Relaxed structures: monolayer α-In2Se3 (octahedral In down) on Mg(10-10)

The learned potential PET-MAD placed the sheet on the contact. DFT then relaxed the sheet and the contact's outer planes.

The sheet on a slab of the contact (In14Mg48Se21), relaxed in r2SCAN+rVV10:
83
Lattice="-2.0139 10.4646 0 -8.0557 -6.9764 0 0 0 33.1268" pbc="T T F"
Mg -6.042 -5.232 7.005
Mg -8.056 -2.907 7.005
Mg -2.014 -1.744 7.005
Mg -4.028 0.581 7.005
Mg -6.042 2.907 7.005
Mg -2.014 6.395 7.005
Mg -5.035 -2.325 7.711
Mg -7.049 0 7.711
Mg -1.007 1.163 7.711
Mg -9.063 2.326 7.711
Mg -3.021 3.488 7.711
Mg -5.035 5.814 7.711
Mg -7.049 -4.07 9.714
Mg -3.021 -0.581 9.714
Mg -5.035 1.744 9.714
Mg -7.049 4.07 9.714
Mg -1.007 5.232 9.714
Mg -3.021 7.558 9.714
Mg -4.028 -3.488 10.497
Mg -6.042 -1.163 10.497
Mg 0 0 10.497
Mg -8.056 1.163 10.497
Mg -2.014 2.325 10.497
Mg -4.028 4.651 10.497
Mg -6.042 -5.232 12.485
Mg -8.056 -2.907 12.485
Mg -2.014 -1.744 12.485
Mg -4.028 0.581 12.485
Mg -6.042 2.907 12.485
Mg -2.014 6.395 12.485
Mg -5.035 -2.325 13.241
Mg -7.049 0 13.241
Mg -1.007 1.163 13.241
Mg -9.063 2.326 13.241
Mg -3.021 3.488 13.241
Mg -5.035 5.814 13.241
Mg -8.778 -1.926 15.088
Mg -7.429 3.992 15.105
Mg -7.439 -4.476 15.327
Mg -3.004 -0.184 15.254
Mg -4.78 2.718 15.271
Mg -2.647 7.331 15.351
Mg -4.226 -3.431 15.952
Mg -6.183 -0.247 16.034
Se -8.272 1.669 16.096
Se -6.467 -2.619 16.972
Se -5.72 4.62 16.973
Mg -2.145 10.347 16.994
Se -4.208 8.485 17.055
Se -4.367 1.138 17.244
Mg -2.053 2.623 17.154
Se -1.907 5.318 17.345
Mg -6.764 2.469 18.369
Mg -4.11 6.177 18.368
In -7.676 -0.626 19.16
Se -8.908 3.842 19.167
In -5.291 -3.988 19.749
In -1.454 2.621 20.102
In -3.52 -0.768 20.737
Se -7.52 -2.744 20.811
In -5.504 2.662 21.006
In -3.576 6.424 21.086
In -9.329 3.017 21.582
Se -9.252 0.47 22.05
Se -3.281 3.911 22.111
Se -1.421 0.705 22.337
Se -5.53 0.347 22.388
Se -3.507 -2.984 22.523
Se -7.251 4.289 22.464
In -6.773 -2.995 23.893
In -9.137 0.492 24.666
In -3.095 4.07 24.692
In -5.098 0.452 24.891
In -1.021 0.669 24.934
In -7.207 4.076 25.043
In -5.185 7.614 25.045
Se -8.999 -1.87 25.606
Se -2.999 8.714 25.949
Se -7.188 1.655 25.986
Se -3.133 1.787 25.988
Se -5.053 5.174 26.05
Se -7.148 -5.113 26.093
Se -5.158 -1.748 26.209

The sheet on a slab of the contact (In14Mg60Se21), relaxed in r2SCAN+rVV10:
95
Lattice="-2.0139 10.4646 0 -8.0557 -6.9764 0 0 0 35.8845" pbc="T T F"
Mg -7.049 -4.07 6.998
Mg -3.021 -0.581 6.998
Mg -5.035 1.744 6.998
Mg -7.049 4.07 6.998
Mg -1.007 5.232 6.998
Mg -3.021 7.558 6.998
Mg -4.028 -3.488 7.772
Mg -6.042 -1.163 7.772
Mg 0 0 7.772
Mg -8.056 1.163 7.772
Mg -2.014 2.325 7.772
Mg -4.028 4.651 7.772
Mg -6.042 -5.232 9.714
Mg -8.056 -2.907 9.714
Mg -2.014 -1.744 9.714
Mg -4.028 0.581 9.714
Mg -6.042 2.907 9.714
Mg -2.014 6.395 9.714
Mg -5.035 -2.325 10.582
Mg -7.049 0 10.582
Mg -1.007 1.163 10.582
Mg -9.063 2.326 10.582
Mg -3.021 3.488 10.582
Mg -5.035 5.814 10.582
Mg -7.049 -4.07 12.458
Mg -3.021 -0.581 12.458
Mg -5.035 1.744 12.458
Mg -7.049 4.07 12.458
Mg -1.007 5.232 12.458
Mg -3.021 7.558 12.458
Mg -4.028 -3.488 13.397
Mg -6.042 -1.163 13.397
Mg 0 0 13.397
Mg -8.056 1.163 13.397
Mg -2.014 2.325 13.397
Mg -4.028 4.651 13.397
Mg -6.042 -5.232 15.201
Mg -8.056 -2.907 15.201
Mg -2.014 -1.744 15.201
Mg -4.028 0.581 15.201
Mg -6.042 2.907 15.201
Mg -2.014 6.395 15.201
Mg -5.035 -2.325 16.182
Mg -7.049 0 16.182
Mg -1.007 1.163 16.182
Mg -9.063 2.326 16.182
Mg -3.021 3.488 16.182
Mg -5.035 5.814 16.182
Mg -2.993 7.458 17.702
Mg -9.008 -1.698 17.862
Mg -7.289 4.036 17.863
Mg -7.193 -4.173 18.024
Mg -2.959 -0.671 17.994
Mg -5.064 1.901 17.969
Se -7.718 0.798 18.72
Mg -5.869 6.677 18.914
Mg -5.948 -1.12 19.127
Mg -2.036 2.074 19.402
Mg -2.021 10.039 19.504
Se -5.455 4.016 19.658
Se -4.149 0.561 20.017
Se -3.849 7.971 20.021
Se -5.977 -3.416 20.174
Se -1.397 4.425 20.204
Mg -3.578 5.469 20.895
Mg -6.456 1.843 21.066
Se -8.743 2.97 21.736
In -7.221 -1.306 22.376
In -1.125 1.766 22.452
In -7.068 5.506 22.703
In -3.278 -1.543 23.405
Se -7.374 -3.674 23.652
In -5.338 1.902 23.701
In -3.525 5.533 23.684
In -9.221 2.173 24.179
Se -9.184 -0.375 24.683
Se -3.108 3.056 24.724
Se -5.381 -0.479 24.985
Se -1.252 -0.093 25.004
Se -7.154 3.385 25.186
Se -5.378 6.676 25.183
In -6.649 -4.055 26.631
In -9.047 -0.45 27.298
In -3.015 3.132 27.299
In -5.025 -0.495 27.516
In -0.933 -0.306 27.592
In -5.092 6.667 27.717
In -7.151 3.118 27.768
Se -0.842 4.15 28.199
Se -3.056 0.847 28.596
Se -2.897 7.747 28.625
Se -7.102 0.678 28.653
Se -4.962 4.221 28.697
Se -7.097 -6.125 28.861
Se -5.059 -2.668 28.874
